Relaxed crystal structures

CsPbBr3 (Pnma), relaxed in r2SCAN:
{"group": "Pnma", "cell": {"a": 9.851, "b": 4.61, "c": 16.946}, "sites": [["Cs", "4c", 0.4123, 0.25, 0.6717], ["Pb", "4c", 0.1635, 0.25, 0.4381], ["Br", "4c", 0.1644, 0.25, 0.0007], ["Br", "4c", 0.3011, 0.25, 0.2892], ["Br", "4c", 0.0279, 0.25, 0.6126]]}

CsPbBr3 (Cmcm), relaxed in r2SCAN:
{"group": "Cmcm", "cell": {"a": 4.511, "b": 14.842, "c": 11.607}, "sites": [["Cs", "4c", 0, 0.2522, 0.25], ["Pb", "4a", 0, 0, 0], ["Br", "4c", 0, 0.9458, 0.25], ["Br", "8f", 0, 0.6359, 0.0429]]}
